Relaxed structures: Fm-3m Al(100) on C2/c Pd5B2(100)

14 cells of Al(100) on 4 of Pd5B2(100), with [011] along [001]; the film is strained by +0.8% and −2.6% in the plane and +1.2% along its normal. The learned potential PET-MAD placed the film on the substrate, for up to three pairs of terminations. DFT then relaxed up to 6 Å on each side of the interface, with the rest of the substrate held and the rest of the film rigid, and the same atoms of each slab alone.

The interface (Al84B32Pd80), relaxed in r2SCAN+rVV10:
196
Lattice="0 5.4769 0 -19.8508 0 0 0 0 38.4" pbc="T T F"
Pd -16.827 1.745 7.646
Pd -11.864 1.745 7.646
Pd -6.902 1.745 7.646
Pd -1.939 1.745 7.646
Pd -17.916 4.484 7.644
Pd -12.953 4.484 7.644
Pd -7.99 4.484 7.644
Pd -3.028 4.484 7.644
B -18.649 0.889 8.107
B -13.686 0.889 8.107
B -8.723 0.889 8.107
B -3.76 0.889 8.107
B -16.096 3.627 8.104
B -11.133 3.627 8.104
B -6.17 3.627 8.104
B -1.208 3.627 8.104
Pd -19.439 2.589 8.93
Pd -14.476 2.589 8.93
Pd -9.514 2.589 8.93
Pd -4.551 2.589 8.93
Pd -15.304 5.327 8.932
Pd -10.341 5.327 8.932
Pd -5.378 5.327 8.932
Pd -0.416 5.327 8.932
Pd -17.779 0.629 10.09
Pd -12.816 0.629 10.09
Pd -7.854 0.629 10.09
Pd -2.891 0.629 10.09
Pd -16.965 3.368 10.09
Pd -12.002 3.368 10.09
Pd -7.039 3.368 10.09
Pd -2.077 3.368 10.09
B -18.379 2.201 11.375
B -13.416 2.201 11.375
B -8.454 2.201 11.375
B -3.491 2.201 11.375
B -16.364 4.939 11.373
B -11.402 4.939 11.373
B -6.439 4.939 11.373
B -1.476 4.939 11.373
Pd -15.359 1.368 11.484
Pd -10.396 1.368 11.484
Pd -5.433 1.368 11.484
Pd -0.471 1.368 11.484
Pd -19.383 4.106 11.484
Pd -14.42 4.106 11.484
Pd -9.458 4.106 11.484
Pd -4.495 4.106 11.484
Pd -17.717 0.573 12.755
Pd -12.754 0.573 12.755
Pd -7.791 0.573 12.755
Pd -2.829 0.573 12.755
Pd -17.022 3.311 12.755
Pd -12.059 3.311 12.755
Pd -7.097 3.311 12.755
Pd -2.134 3.311 12.755
Pd -19.399 2.54 13.913
Pd -14.44 2.55 13.9
Pd -9.469 2.513 13.949
Pd -4.511 2.561 13.889
Pd -15.341 5.3 13.89
Pd -10.382 5.252 13.95
Pd -5.412 5.288 13.901
Pd -0.453 5.279 13.914
B -16.341 1.704 14.205
B -11.379 1.679 14.207
B -6.412 1.701 14.236
B -1.457 1.698 14.221
B -18.395 4.436 14.22
B -13.44 4.44 14.235
B -8.472 4.417 14.208
B -3.51 4.442 14.204
Pd -17.688 0.544 15.449
Pd -2.825 0.539 15.445
Pd -17.028 3.279 15.444
Pd -2.166 3.282 15.45
Pd -12.741 0.549 15.462
Pd -7.771 0.501 15.468
Pd -12.081 3.24 15.465
Pd -7.114 3.285 15.465
Pd -5.283 1.457 16.299
Pd -14.569 4.195 16.299
Pd -10.291 1.339 16.433
Pd -15.165 1.447 16.386
Pd -0.337 1.408 16.355
Pd -19.518 4.146 16.356
Pd -9.561 4.077 16.436
Pd -4.69 4.184 16.388
B -8.743 0.226 17.395
B -11.111 2.963 17.393
B -18.812 0.273 17.512
B -3.955 0.286 17.517
B -15.899 3.026 17.515
B -1.042 3.011 17.511
B -13.82 0.321 17.551
B -6.035 3.057 17.553
Pd -7.911 2.12 17.826
Pd -11.944 4.86 17.816
Pd -17.843 2.173 17.889
Pd -2.972 2.171 17.885
Pd -16.881 4.911 17.883
Pd -2.012 4.91 17.892
Pd -12.574 1.97 18.52
Pd -7.286 4.706 18.525
Pd -5.445 1.365 18.949
Pd -14.407 4.109 18.951
Pd -15.345 1.398 19.121
Pd -0.505 1.435 19.096
Pd -4.514 4.132 19.124
Pd -19.348 4.174 19.097
Pd -9.9 0.799 19.244
Pd -9.967 3.538 19.246
Al -17.715 0.689 19.979
Al -3.058 0.679 20.019
Al -16.801 3.42 20.016
Al -2.143 3.426 19.98
Al -8.023 2.247 20.34
Al -11.859 4.983 20.328
Al -11.311 2.249 20.839
Al -8.558 4.99 20.839
Al -14.073 2.561 20.877
Al -5.795 5.298 20.875
Al -5.344 2.601 20.992
Al -14.535 5.34 20.994
Al -19.612 2.602 21.074
Al -0.247 5.341 21.074
Al -9.918 1.025 22.796
Al -18.334 1.145 22.826
Al -12.745 1.068 22.807
Al -7.13 1.113 22.808
Al -4.211 1.117 22.834
Al -9.952 3.764 22.794
Al -7.125 3.808 22.808
Al -15.662 3.855 22.835
Al -12.739 3.851 22.808
Al -1.536 3.884 22.823
Al -15.608 1.168 22.932
Al -1.503 1.199 22.871
Al -18.371 3.937 22.879
Al -4.263 3.907 22.928
Al -8.55 2.481 24.832
Al -0.009 2.522 24.84
Al -11.321 5.22 24.833
Al -0.014 5.261 24.84
Al -17.031 2.51 24.884
Al -14.179 2.488 24.865
Al -11.349 2.476 24.858
Al -5.693 2.481 24.851
Al -2.867 2.506 24.888
Al -17.004 5.244 24.89
Al -14.178 5.22 24.852
Al -8.522 5.214 24.859
Al -5.691 5.227 24.864
Al -2.841 5.249 24.882
Al -18.443 1.128 26.895
Al -15.607 1.128 26.895
Al -12.771 1.128 26.895
Al -9.936 1.128 26.895
Al -7.1 1.128 26.895
Al -4.264 1.128 26.895
Al -1.428 1.128 26.895
Al -18.443 3.866 26.895
Al -15.607 3.866 26.895
Al -12.771 3.866 26.895
Al -9.936 3.866 26.895
Al -7.1 3.866 26.895
Al -4.264 3.866 26.895
Al -1.428 3.866 26.895
Al -17.025 2.495 28.925
Al -14.189 2.495 28.925
Al -11.354 2.495 28.925
Al -8.518 2.495 28.925
Al -5.682 2.495 28.925
Al -2.846 2.495 28.925
Al -0.01 2.495 28.925
Al -17.025 5.234 28.925
Al -14.189 5.234 28.925
Al -11.354 5.234 28.925
Al -8.518 5.234 28.925
Al -5.682 5.234 28.925
Al -2.846 5.234 28.925
Al -0.01 5.234 28.925
Al -18.442 1.126 30.968
Al -15.607 1.126 30.968
Al -12.771 1.126 30.968
Al -9.935 1.126 30.968
Al -7.099 1.126 30.968
Al -4.263 1.126 30.968
Al -1.427 1.126 30.968
Al -18.442 3.864 30.968
Al -15.607 3.864 30.968
Al -12.771 3.864 30.968
Al -9.935 3.864 30.968
Al -7.099 3.864 30.968
Al -4.263 3.864 30.968
Al -1.427 3.864 30.968

The strained slab of Fm-3m Al(100) alone (Al84), relaxed in r2SCAN+rVV10:
84
Lattice="0 5.4769 0 -19.8508 0 0 0 0 24" pbc="T T F"
Al -17.028 2.545 6.939
Al -14.192 2.545 6.939
Al -11.356 2.545 6.939
Al -8.521 2.545 6.939
Al -5.685 2.545 6.939
Al -2.849 2.545 6.939
Al -0.013 2.544 6.939
Al -17.028 5.283 6.939
Al -14.192 5.283 6.939
Al -11.356 5.283 6.939
Al -8.52 5.283 6.939
Al -5.685 5.283 6.939
Al -2.849 5.283 6.939
Al -0.013 5.283 6.939
Al -18.446 1.175 8.951
Al -15.61 1.176 8.951
Al -12.774 1.176 8.952
Al -9.938 1.176 8.951
Al -7.103 1.176 8.951
Al -4.267 1.175 8.951
Al -1.431 1.175 8.951
Al -18.446 3.914 8.951
Al -15.61 3.914 8.951
Al -12.774 3.914 8.951
Al -9.938 3.914 8.951
Al -7.103 3.914 8.951
Al -4.267 3.914 8.951
Al -1.431 3.914 8.951
Al -17.028 2.545 10.988
Al -14.192 2.545 10.988
Al -11.356 2.545 10.988
Al -8.52 2.545 10.988
Al -5.685 2.545 10.988
Al -2.849 2.545 10.988
Al -0.013 2.545 10.988
Al -17.028 5.284 10.988
Al -14.192 5.284 10.988
Al -11.356 5.284 10.988
Al -8.52 5.284 10.988
Al -5.685 5.284 10.988
Al -2.849 5.284 10.988
Al -0.013 5.284 10.988
Al -18.446 1.176 13.015
Al -15.61 1.176 13.015
Al -12.774 1.176 13.015
Al -9.938 1.176 13.015
Al -7.102 1.176 13.015
Al -4.267 1.176 13.015
Al -1.431 1.176 13.015
Al -18.446 3.915 13.015
Al -15.61 3.915 13.015
Al -12.774 3.915 13.015
Al -9.938 3.915 13.015
Al -7.102 3.915 13.015
Al -4.267 3.915 13.015
Al -1.431 3.915 13.015
Al -17.028 2.544 15.045
Al -14.192 2.544 15.045
Al -11.356 2.544 15.045
Al -8.52 2.544 15.045
Al -5.684 2.544 15.045
Al -2.849 2.544 15.045
Al -0.013 2.544 15.045
Al -17.028 5.282 15.045
Al -14.192 5.282 15.045
Al -11.356 5.282 15.045
Al -8.52 5.282 15.045
Al -5.684 5.282 15.045
Al -2.849 5.282 15.045
Al -0.013 5.282 15.045
Al -18.445 1.174 17.088
Al -15.609 1.174 17.088
Al -12.773 1.174 17.088
Al -9.938 1.174 17.088
Al -7.102 1.174 17.088
Al -4.266 1.174 17.088
Al -1.43 1.174 17.088
Al -18.445 3.913 17.088
Al -15.609 3.913 17.088
Al -12.773 3.913 17.088
Al -9.938 3.913 17.088
Al -7.102 3.913 17.088
Al -4.266 3.913 17.088
Al -1.43 3.913 17.088

The interface (Al84B32Pd80), relaxed in r2SCAN+rVV10:
196
Lattice="0 5.4769 0 -19.8508 0 0 0 0 38.4" pbc="T T F"
Pd -17.764 0.616 7.476
Pd -12.802 0.616 7.476
Pd -7.839 0.616 7.476
Pd -2.876 0.616 7.476
Pd -16.998 3.353 7.477
Pd -12.035 3.353 7.477
Pd -7.073 3.353 7.477
Pd -2.11 3.353 7.477
Pd -15.316 1.389 8.739
Pd -10.354 1.389 8.739
Pd -5.391 1.389 8.739
Pd -0.428 1.389 8.739
B -18.337 2.244 8.704
B -13.374 2.244 8.704
B -8.412 2.244 8.704
B -3.449 2.244 8.704
Pd -19.441 4.127 8.742
Pd -14.479 4.127 8.742
Pd -9.516 4.127 8.742
Pd -4.553 4.127 8.742
B -16.421 4.983 8.699
B -11.458 4.983 8.699
B -6.495 4.983 8.699
B -1.532 4.983 8.699
Pd -17.706 0.597 10.123
Pd -12.744 0.597 10.123
Pd -7.781 0.597 10.123
Pd -2.818 0.597 10.123
Pd -17.041 3.335 10.125
Pd -12.079 3.335 10.125
Pd -7.116 3.335 10.125
Pd -2.153 3.335 10.125
Pd -19.42 2.566 11.259
Pd -14.457 2.566 11.259
Pd -9.494 2.566 11.259
Pd -4.532 2.566 11.259
Pd -15.323 5.304 11.258
Pd -10.361 5.304 11.258
Pd -5.398 5.304 11.258
Pd -0.435 5.304 11.258
B -16.354 1.701 11.597
B -11.391 1.701 11.597
B -6.428 1.701 11.597
B -1.465 1.701 11.597
B -18.39 4.441 11.598
B -13.427 4.441 11.598
B -8.464 4.441 11.598
B -3.502 4.441 11.598
Pd -17.724 0.561 12.793
Pd -12.761 0.561 12.793
Pd -7.799 0.561 12.793
Pd -2.836 0.561 12.793
Pd -17.015 3.299 12.793
Pd -12.052 3.299 12.793
Pd -7.089 3.299 12.793
Pd -2.127 3.299 12.793
Pd -15.243 1.381 13.745
Pd -10.28 1.381 13.745
Pd -5.317 1.381 13.745
Pd -0.355 1.381 13.745
Pd -19.496 4.12 13.745
Pd -14.533 4.12 13.745
Pd -9.571 4.12 13.745
Pd -4.608 4.12 13.745
B -18.803 0.288 14.862
B -13.852 0.278 14.891
B -8.904 0.259 14.923
B -3.915 0.278 14.896
B -15.912 2.999 14.919
B -10.959 3.015 14.892
B -6.009 3.027 14.862
B -1.05 3.018 14.893
Pd -17.795 2.155 15.27
Pd -7.909 2.183 15.258
Pd -2.941 2.187 15.281
Pd -16.902 4.922 15.26
Pd -7.019 4.894 15.266
Pd -2.023 4.926 15.281
Pd -12.797 2.112 15.436
Pd -12.014 4.851 15.433
Pd -5.347 1.435 16.376
Pd -0.294 1.433 16.438
Pd -19.466 4.176 16.375
Pd -4.671 4.17 16.439
Pd -10.28 1.444 16.476
Pd -15.23 1.46 16.475
Pd -14.529 4.186 16.477
Pd -9.582 4.194 16.475
B -8.567 2.564 17.236
B -16.241 5.306 17.239
B -13.589 2.498 17.397
B -11.225 5.234 17.395
B -3.919 2.526 17.52
B -1.038 5.265 17.524
Pd -7.81 0.675 17.726
B -18.852 2.49 17.683
Pd -16.997 3.415 17.722
B -5.954 5.23 17.694
Pd -2.943 0.637 17.772
Pd -2.016 3.376 17.772
Pd -17.676 0.806 18.431
Pd -7.129 3.541 18.425
Pd -12.329 1.187 18.514
Pd -12.483 3.925 18.516
Pd -5.368 1.456 19.022
Pd -19.436 4.192 19.02
Pd -0.57 1.458 19.165
Pd -14.935 2.267 19.158
Pd -9.663 2.302 19.153
Pd -4.387 4.198 19.167
Pd -15.147 5.029 19.157
Pd -9.877 5.016 19.154
Al -2.966 2.131 19.95
Al -1.989 4.869 19.949
Al -7.795 0.951 20.257
Al -17.016 3.672 20.255
Al -8.281 3.686 20.741
Al -13.664 0.8 20.758
Al -16.523 0.93 20.751
Al -11.14 3.548 20.759
Al -19.245 0.331 20.949
Al -10.949 0.847 20.868
Al -13.855 3.575 20.869
Al -5.561 3.07 20.951
Al -5.139 0.295 21.076
Al -19.672 3.034 21.074
Al -3.85 1.847 22.825
Al -15.198 2.103 22.833
Al -12.387 2.1 22.848
Al -9.55 2.103 22.8
Al -1.098 4.587 22.827
Al -15.247 4.836 22.804
Al -12.414 4.839 22.849
Al -9.603 4.847 22.831
Al -6.82 1.849 22.871
Al -1.115 1.808 22.908
Al -17.985 1.892 22.854
Al -3.833 4.545 22.903
Al -17.979 4.591 22.868
Al -6.817 4.626 22.856
Al -19.482 0.547 24.861
Al -5.314 0.548 24.853
Al -2.493 0.53 24.894
Al -16.639 0.569 24.889
Al -8.183 0.567 24.879
Al -13.844 0.654 24.86
Al -10.988 0.66 24.872
Al -19.483 3.288 24.854
Al -16.617 3.306 24.878
Al -8.161 3.306 24.89
Al -5.315 3.285 24.86
Al -2.455 3.269 24.894
Al -13.811 3.398 24.872
Al -10.954 3.393 24.859
Al -18.071 1.95 26.906
Al -15.235 1.95 26.906
Al -12.399 1.95 26.906
Al -9.564 1.95 26.906
Al -6.728 1.95 26.906
Al -3.892 1.95 26.906
Al -1.056 1.95 26.906
Al -18.071 4.688 26.906
Al -15.235 4.688 26.906
Al -12.399 4.688 26.906
Al -9.564 4.688 26.906
Al -6.728 4.688 26.906
Al -3.892 4.688 26.906
Al -1.056 4.688 26.906
Al -19.489 0.579 28.936
Al -16.653 0.579 28.936
Al -13.817 0.579 28.936
Al -10.982 0.579 28.936
Al -8.146 0.579 28.936
Al -5.31 0.579 28.936
Al -2.474 0.579 28.936
Al -19.489 3.318 28.936
Al -16.653 3.318 28.936
Al -13.817 3.318 28.936
Al -10.982 3.318 28.936
Al -8.146 3.318 28.936
Al -5.31 3.318 28.936
Al -2.474 3.318 28.936
Al -18.07 1.948 30.979
Al -15.235 1.948 30.979
Al -12.399 1.948 30.979
Al -9.563 1.948 30.979
Al -6.727 1.948 30.979
Al -3.891 1.948 30.979
Al -1.056 1.948 30.979
Al -18.07 4.686 30.979
Al -15.235 4.686 30.979
Al -12.399 4.686 30.979
Al -9.563 4.686 30.979
Al -6.727 4.686 30.979
Al -3.891 4.686 30.979
Al -1.056 4.686 30.979

The interface (Al84B32Pd80), relaxed in r2SCAN+rVV10:
196
Lattice="0 5.4769 0 -19.8508 0 0 0 0 38.4" pbc="T T F"
Pd -19.49 2.635 7.527
Pd -14.527 2.635 7.527
Pd -9.565 2.635 7.527
Pd -4.602 2.635 7.527
Pd -15.254 5.372 7.525
Pd -10.291 5.372 7.525
Pd -5.329 5.372 7.525
Pd -0.366 5.372 7.525
Pd -16.959 1.833 8.657
Pd -11.996 1.833 8.657
Pd -7.033 1.833 8.657
Pd -2.071 1.833 8.657
Pd -17.781 4.571 8.657
Pd -12.818 4.571 8.657
Pd -7.856 4.571 8.657
Pd -2.893 4.571 8.657
B -18.912 0.979 8.8
B -13.95 0.979 8.8
B -8.987 0.979 8.8
B -4.024 0.979 8.8
B -15.827 3.718 8.801
B -10.864 3.718 8.801
B -5.902 3.718 8.801
B -0.939 3.718 8.801
Pd -19.53 2.498 10.18
Pd -14.567 2.498 10.18
Pd -9.604 2.498 10.18
Pd -4.641 2.498 10.18
Pd -15.206 5.237 10.178
Pd -10.243 5.237 10.178
Pd -5.28 5.237 10.178
Pd -0.318 5.237 10.178
Pd -17.696 0.609 11.094
Pd -12.733 0.609 11.094
Pd -7.77 0.609 11.094
Pd -2.808 0.609 11.094
Pd -17.042 3.349 11.093
Pd -12.079 3.349 11.093
Pd -7.116 3.349 11.093
Pd -2.153 3.349 11.093
B -18.381 2.194 12.321
B -13.418 2.194 12.321
B -8.455 2.194 12.321
B -3.493 2.194 12.321
B -16.36 4.932 12.327
B -11.398 4.932 12.327
B -6.435 4.932 12.327
B -1.472 4.932 12.327
Pd -15.347 1.353 12.576
Pd -10.384 1.353 12.576
Pd -5.422 1.353 12.576
Pd -0.459 1.353 12.576
Pd -19.392 4.092 12.576
Pd -14.429 4.092 12.576
Pd -9.466 4.092 12.576
Pd -4.504 4.092 12.576
Pd -17.717 0.573 13.796
Pd -12.754 0.573 13.796
Pd -7.791 0.573 13.796
Pd -2.829 0.573 13.796
Pd -17.022 3.311 13.796
Pd -12.059 3.311 13.796
Pd -7.097 3.311 13.796
Pd -2.134 3.311 13.796
Pd -19.389 2.514 15.034
Pd -14.427 2.525 15.047
Pd -9.464 2.534 15.015
Pd -4.501 2.532 15.041
Pd -15.351 5.27 15.041
Pd -10.387 5.272 15.015
Pd -5.425 5.263 15.047
Pd -0.463 5.253 15.034
B -16.361 1.711 15.2
B -11.397 1.703 15.193
B -6.423 1.696 15.169
B -1.484 1.676 15.206
B -18.368 4.414 15.204
B -13.428 4.434 15.167
B -8.455 4.442 15.191
B -3.49 4.449 15.199
Pd -17.735 0.537 16.472
Pd -12.777 0.514 16.483
Pd -7.797 0.533 16.485
Pd -2.899 0.55 16.501
Pd -16.955 3.289 16.501
Pd -12.056 3.271 16.486
Pd -7.077 3.252 16.483
Pd -2.119 3.275 16.472
Pd -0.442 1.333 17.501
Pd -10.313 1.37 17.488
Pd -19.413 4.071 17.501
Pd -9.54 4.108 17.489
Pd -15.295 1.335 17.559
Pd -5.343 1.355 17.569
Pd -14.511 4.093 17.57
Pd -4.559 4.073 17.559
B -18.758 0.322 18.366
B -13.723 0.288 18.41
B -8.783 0.314 18.43
B -6.132 3.026 18.41
B -11.071 3.052 18.431
B -1.097 3.061 18.366
B -3.913 0.287 18.637
B -15.941 3.026 18.638
Pd -17.904 2.161 18.901
Pd -12.925 2.176 18.945
Pd -6.929 4.915 18.945
Pd -1.95 4.899 18.901
Pd -8.018 2.216 19.047
Pd -11.837 4.954 19.047
Pd -2.877 2.151 19.11
Pd -16.978 4.89 19.11
Al -15.493 1.211 20.144
Al -4.362 3.949 20.144
Al -10.283 1.363 20.176
Al -9.573 4.102 20.177
Al -1.375 0.855 20.834
Al -4.365 1.056 20.808
Al -18.479 3.593 20.834
Al -15.488 3.795 20.808
Al -18.39 0.811 20.893
Al -1.464 3.55 20.893
Al -12.875 0.751 20.987
Al -7.205 0.8 20.982
Al -12.649 3.538 20.981
Al -6.979 3.49 20.987
Al -11.263 2.149 22.762
Al -16.985 2.202 22.751
Al -14.228 2.175 22.811
Al -8.549 2.162 22.822
Al -2.858 2.207 22.828
Al -0.012 2.202 22.817
Al -19.841 4.941 22.817
Al -16.995 4.946 22.828
Al -11.304 4.901 22.822
Al -8.59 4.887 22.763
Al -5.625 4.913 22.811
Al -2.869 4.941 22.751
Al -5.64 2.19 22.865
Al -14.213 4.928 22.865
Al -18.426 0.832 24.835
Al -15.614 0.82 24.834
Al -12.746 0.824 24.829
Al -9.917 0.793 24.833
Al -7.099 0.813 24.816
Al -4.239 0.816 24.849
Al -1.44 0.823 24.816
Al -9.936 3.532 24.834
Al -18.414 3.562 24.816
Al -15.614 3.554 24.849
Al -12.754 3.551 24.816
Al -7.107 3.562 24.829
Al -4.239 3.559 24.835
Al -1.427 3.571 24.835
Al -17.016 2.185 26.856
Al -14.18 2.185 26.856
Al -11.344 2.185 26.856
Al -8.509 2.185 26.856
Al -5.673 2.185 26.856
Al -2.837 2.185 26.856
Al -0.001 2.185 26.856
Al -17.016 4.924 26.856
Al -14.18 4.924 26.856
Al -11.344 4.924 26.856
Al -8.509 4.924 26.856
Al -5.673 4.924 26.856
Al -2.837 4.924 26.856
Al -0.001 4.924 26.856
Al -18.434 0.814 28.886
Al -15.598 0.814 28.886
Al -12.762 0.814 28.886
Al -9.927 0.814 28.886
Al -7.091 0.814 28.886
Al -4.255 0.814 28.886
Al -1.419 0.814 28.886
Al -18.434 3.553 28.886
Al -15.598 3.553 28.886
Al -12.762 3.553 28.886
Al -9.927 3.553 28.886
Al -7.091 3.553 28.886
Al -4.255 3.553 28.886
Al -1.419 3.553 28.886
Al -17.015 2.183 30.929
Al -14.18 2.183 30.929
Al -11.344 2.183 30.929
Al -8.508 2.183 30.929
Al -5.672 2.183 30.929
Al -2.836 2.183 30.929
Al 0 2.183 30.929
Al -17.015 4.922 30.929
Al -14.18 4.922 30.929
Al -11.344 4.922 30.929
Al -8.508 4.922 30.929
Al -5.672 4.922 30.929
Al -2.836 4.922 30.929
Al 0 4.922 30.929
